Relaxed point defects in LaYTiO5 (Pnma)

Each is one defect in a periodic cell, named by the atoms that it adds and removes. Nearby atoms may have rearranged, and its site needn't be the most stable one. Unless it was free, the lattice is the bulk crystal's, which may come from another functional.

Al in place of one Ti atom (AlLa12O60Ti11Y12, charge -1), loosely relaxed in r2SCAN:
96
Lattice="10.6457 0 0 0 11.3974 0 0 0 11.4097" pbc="T T T"
O 2.519 0.95 0.295
O 2.549 4.754 0.387
O 2.55 8.542 0.387
Y 3.854 2.822 0.517
Y 3.901 6.647 0.545
Y 3.854 10.474 0.518
O 5.233 0.951 1.159
O 5.259 4.762 1.163
O 5.26 8.531 1.161
O 8.136 0.948 1.387
Ti 8.698 2.848 1.418
O 8.15 4.748 1.383
Ti 8.704 6.647 1.416
O 8.15 8.546 1.383
Ti 8.697 10.448 1.418
O 10.468 2.851 1.621
O 10.474 6.648 1.62
O 10.467 10.443 1.619
La 1.158 0.946 2.389
La 1.153 4.747 2.425
La 1.153 8.552 2.425
O 2.64 2.841 2.524
O 2.637 6.648 2.536
O 2.641 10.454 2.525
O 7.949 2.848 3.17
O 7.951 6.647 3.169
O 7.949 10.446 3.17
La 6.462 0.947 3.269
La 6.465 4.745 3.267
La 6.465 8.551 3.267
O 5.149 2.847 4.094
O 5.153 6.647 4.095
O 5.148 10.449 4.094
O 2.826 0.95 4.32
Ti 3.378 2.842 4.286
O 2.822 4.745 4.317
Ti 3.381 6.647 4.287
O 2.823 8.55 4.318
Ti 3.378 10.454 4.286
O 10.574 4.755 4.536
O 10.573 8.538 4.534
O 10.583 0.948 4.55
Y 9.224 2.843 5.145
Y 9.21 6.647 5.15
Y 9.224 10.45 5.144
O 7.871 0.947 5.326
O 7.875 4.744 5.332
O 7.874 8.549 5.332
O 2.773 2.847 6.074
O 2.772 6.647 6.069
O 2.771 10.449 6.074
Y 1.431 0.95 6.308
Y 1.426 4.748 6.258
Y 1.423 8.546 6.257
O 0.081 2.866 6.849
O 0.081 10.43 6.847
O 0.072 6.645 6.857
Ti 7.271 0.948 7.131
O 7.852 2.839 7.086
Ti 7.275 4.733 7.135
O 7.831 6.646 7.086
Ti 7.274 8.559 7.135
O 7.852 10.453 7.086
O 5.501 0.946 7.328
O 5.506 4.734 7.339
O 5.505 8.56 7.338
La 4.175 6.65 8.142
La 4.131 2.827 8.156
O 2.681 4.762 8.222
O 2.678 8.533 8.22
La 4.127 10.463 8.158
O 2.681 0.949 8.282
O 8 0.947 8.888
O 8.014 4.742 8.883
O 8.013 8.552 8.883
La 9.566 2.809 9.012
La 9.493 6.65 8.978
La 9.565 10.481 9.011
O 0.21 0.946 9.688
O 0.173 4.763 9.801
O 0.175 8.531 9.801
Al 1.947 0.942 9.97
O 2.463 2.865 10.019
Ti 1.948 4.723 9.993
O 2.545 6.649 10.031
Ti 1.95 8.568 9.993
O 2.461 10.433 10.019
O 5.413 6.647 10.242
O 5.389 2.844 10.25
O 5.389 10.451 10.251
Y 6.745 8.554 10.85
Y 6.74 0.948 10.852
Y 6.743 4.741 10.851
O 8.09 2.846 11.043
O 8.097 6.647 11.04
O 8.09 10.449 11.043

Al in place of one Ti atom (AlLa12O60Ti11Y12, charge +1), loosely relaxed in r2SCAN:
96
Lattice="10.6457 0 0 0 11.3974 0 0 0 11.4097" pbc="T T T"
O 2.604 4.701 0.382
O 2.588 8.51 0.41
Y 3.916 6.64 0.587
Y 4.012 10.318 0.608
Y 4.091 2.955 0.744
O 5.131 0.922 1.139
O 5.312 4.792 1.194
O 5.274 8.54 1.166
O 8.07 0.94 1.386
Ti 8.684 2.846 1.421
O 8.168 4.743 1.389
Ti 8.724 6.642 1.421
O 8.16 8.541 1.386
Ti 8.693 10.441 1.415
O 10.452 2.824 1.624
O 10.494 6.644 1.609
O 10.466 10.473 1.608
La 1.13 4.732 2.434
La 1.141 8.552 2.42
La 1.058 0.961 2.516
O 2.605 2.799 2.529
O 2.625 6.625 2.536
O 2.623 10.52 2.466
O 7.958 2.838 3.182
O 7.995 6.646 3.181
O 7.965 10.435 3.178
La 6.491 0.932 3.307
La 6.52 4.76 3.328
La 6.502 8.532 3.308
O 5.119 2.842 3.961
O 5.13 10.439 4.035
O 5.141 6.645 4.075
O 2.78 0.944 4.345
Ti 3.363 2.838 4.289
O 2.811 4.73 4.318
Ti 3.373 6.641 4.285
O 2.813 8.554 4.278
Ti 3.364 10.45 4.261
O 10.575 0.939 4.532
O 10.589 4.741 4.549
O 10.588 8.531 4.544
Y 9.23 2.853 5.167
Y 9.25 6.637 5.159
Y 9.222 10.419 5.156
O 7.892 0.941 5.333
O 7.892 4.738 5.347
O 7.888 8.531 5.335
O 2.819 2.845 6.101
O 2.795 6.644 6.093
O 2.811 10.421 6.064
Y 1.443 0.928 6.298
Y 1.432 4.724 6.271
Y 1.436 8.555 6.261
O 0.085 10.411 6.837
O 0.1 2.856 6.856
O 0.102 6.638 6.879
Ti 7.272 0.949 7.123
O 7.849 2.84 7.092
Ti 7.279 4.734 7.145
O 7.846 6.632 7.082
Ti 7.256 8.513 7.12
O 7.793 10.431 7.082
O 5.498 0.957 7.295
O 5.481 8.494 7.302
O 5.502 4.734 7.36
La 4.242 10.437 8.121
O 2.722 0.879 8.218
La 4.198 2.814 8.161
La 4.157 6.63 8.158
O 2.642 4.669 8.337
O 2.683 8.611 8.311
O 7.967 0.952 8.888
O 8.032 4.744 8.88
O 7.978 8.516 8.873
La 9.565 2.81 9.009
La 9.51 6.651 8.976
La 9.463 10.448 8.965
O 0.167 0.866 9.523
Al 1.857 0.71 9.731
O 0.171 8.574 9.844
O 0.129 4.796 9.914
O 2.325 2.816 9.972
Ti 1.931 8.609 10.047
Ti 1.9 4.853 10.066
O 2.468 6.674 10.053
O 2.467 10.524 10.246
O 5.368 2.878 10.301
O 5.385 6.64 10.261
O 5.406 10.397 10.251
Y 6.741 0.939 10.841
Y 6.794 4.76 10.828
Y 6.784 8.523 10.839
O 8.085 2.833 11.04
O 8.112 6.642 11.04
O 8.082 10.443 11.041
O 2.401 1.782 11.082

Al in place of one Ti atom (AlLa12O60Ti11Y12, atomic moments summing to 0.9 μB), loosely relaxed in r2SCAN:
96
Lattice="10.6457 0 0 0 11.3974 0 0 0 11.4097" pbc="T T T"
O 2.481 1.097 0.192
O 2.568 4.706 0.382
O 2.564 8.54 0.375
Y 3.887 10.46 0.532
Y 3.959 2.855 0.604
Y 3.903 6.653 0.567
O 5.244 8.576 1.143
O 5.222 0.952 1.16
O 5.271 4.747 1.163
O 8.127 0.949 1.385
Ti 8.695 2.853 1.417
O 8.149 4.751 1.381
Ti 8.708 6.652 1.415
O 8.144 8.549 1.38
Ti 8.702 10.448 1.416
O 10.465 2.854 1.622
O 10.478 6.648 1.617
O 10.473 10.453 1.623
La 1.137 0.969 2.424
La 1.146 4.749 2.438
La 1.158 8.543 2.419
O 2.644 2.841 2.534
O 2.64 6.638 2.532
O 2.639 10.482 2.502
O 7.955 2.85 3.171
O 7.962 6.652 3.168
O 7.959 10.444 3.171
La 6.478 0.947 3.29
La 6.486 4.757 3.289
La 6.471 8.547 3.276
O 5.15 2.851 4.078
O 5.144 6.648 4.083
O 5.145 10.449 4.085
O 2.815 0.951 4.331
Ti 3.381 2.843 4.294
O 2.813 4.744 4.326
Ti 3.376 6.644 4.29
O 2.816 8.552 4.31
Ti 3.377 10.458 4.281
O 10.59 0.952 4.54
O 10.583 4.746 4.543
O 10.582 8.539 4.534
Y 9.226 6.651 5.145
Y 9.226 2.843 5.15
Y 9.232 10.441 5.15
O 7.888 0.944 5.324
O 7.888 4.746 5.332
O 7.875 8.547 5.327
O 2.793 2.847 6.088
O 2.784 6.636 6.091
O 2.782 10.445 6.076
Y 1.431 0.949 6.309
Y 1.421 4.732 6.269
Y 1.427 8.547 6.26
O 0.08 2.866 6.85
O 0.089 10.423 6.845
O 0.082 6.641 6.863
Ti 7.28 0.934 7.119
O 7.832 2.839 7.083
Ti 7.279 4.739 7.128
O 7.836 6.647 7.078
Ti 7.265 8.549 7.127
O 7.845 10.444 7.08
O 5.505 0.927 7.296
O 5.503 4.742 7.325
O 5.494 8.532 7.343
La 4.224 2.81 8.121
La 4.17 6.63 8.148
La 4.154 10.451 8.143
O 2.684 8.538 8.248
O 2.708 0.966 8.269
O 2.665 4.657 8.304
O 7.987 0.949 8.882
O 8.011 4.745 8.875
O 7.999 8.544 8.874
La 9.554 2.809 9.005
La 9.487 6.653 8.972
La 9.537 10.474 8.99
O 0.192 0.923 9.618
O 0.164 8.545 9.811
Al 1.912 0.885 9.892
O 0.145 4.784 9.854
O 2.36 2.794 10.034
Ti 1.91 4.794 10.039
O 2.505 6.644 10.04
Ti 1.933 8.589 9.999
O 2.454 10.459 10.046
O 5.375 2.852 10.257
O 5.391 6.65 10.258
O 5.386 10.449 10.253
Y 6.755 0.94 10.845
Y 6.767 4.756 10.839
Y 6.759 8.555 10.84
O 8.08 2.845 11.041
O 8.093 6.652 11.037
O 8.092 10.45 11.041
